Relaxed structures from a DFT study of the hcp Ti(0001) / bcc Mo(110) junction

They can include metastable forms and reference structures, such as a clean host or a free molecule. Learned potentials proposed many of the starting structures, and made any amorphous part.

One of the parted halves (Mo75), relaxed in r2SCAN with the first 30 atoms held:
75
Lattice="7.7425 0 0 0 13.5482 0 0 0 34" pbc="T T F"
Mo 4.266 0.09 24.781
Mo 6.847 0.993 24.781
Mo 1.685 1.896 24.781
Mo 4.266 2.799 24.781
Mo 6.847 3.703 24.781
Mo 1.685 4.606 24.781
Mo 4.266 5.509 24.781
Mo 6.847 6.412 24.781
Mo 1.685 7.316 24.781
Mo 4.266 8.219 24.781
Mo 6.847 9.122 24.781
Mo 1.685 10.025 24.781
Mo 4.266 10.928 24.781
Mo 6.847 11.832 24.781
Mo 1.685 12.735 24.781
Mo 0.395 0.09 27.013
Mo 2.976 0.993 27.013
Mo 5.557 1.896 27.013
Mo 0.395 2.799 27.013
Mo 2.976 3.703 27.013
Mo 5.557 4.606 27.013
Mo 0.395 5.509 27.013
Mo 2.976 6.412 27.013
Mo 5.557 7.316 27.013
Mo 0.395 8.219 27.013
Mo 2.976 9.122 27.013
Mo 5.557 10.025 27.013
Mo 0.395 10.928 27.013
Mo 2.976 11.832 27.013
Mo 5.557 12.735 27.013
Mo 0.395 0.09 18.178
Mo 2.975 0.993 18.178
Mo 5.556 1.897 18.178
Mo 0.394 2.8 18.178
Mo 2.975 3.703 18.178
Mo 5.556 4.607 18.178
Mo 0.396 5.509 18.178
Mo 2.976 6.413 18.178
Mo 5.556 7.316 18.178
Mo 0.394 8.219 18.178
Mo 2.976 9.122 18.178
Mo 5.557 10.025 18.178
Mo 0.395 10.928 18.178
Mo 2.975 11.832 18.178
Mo 5.556 12.736 18.178
Mo 4.266 0.09 20.305
Mo 6.847 0.993 20.305
Mo 1.685 1.896 20.305
Mo 4.266 2.799 20.305
Mo 6.847 3.703 20.305
Mo 1.685 4.606 20.305
Mo 4.266 5.51 20.304
Mo 6.847 6.413 20.305
Mo 1.685 7.316 20.305
Mo 4.266 8.219 20.305
Mo 6.847 9.122 20.305
Mo 1.685 10.025 20.305
Mo 4.266 10.929 20.304
Mo 6.847 11.832 20.305
Mo 1.685 12.735 20.305
Mo 0.395 0.09 22.548
Mo 2.976 0.993 22.548
Mo 5.556 1.897 22.548
Mo 0.395 2.8 22.548
Mo 2.976 3.703 22.548
Mo 5.557 4.606 22.548
Mo 0.395 5.509 22.548
Mo 2.976 6.412 22.548
Mo 5.556 7.316 22.548
Mo 0.395 8.219 22.548
Mo 2.976 9.122 22.548
Mo 5.556 10.025 22.548
Mo 0.395 10.929 22.548
Mo 2.976 11.832 22.548
Mo 5.557 12.735 22.548
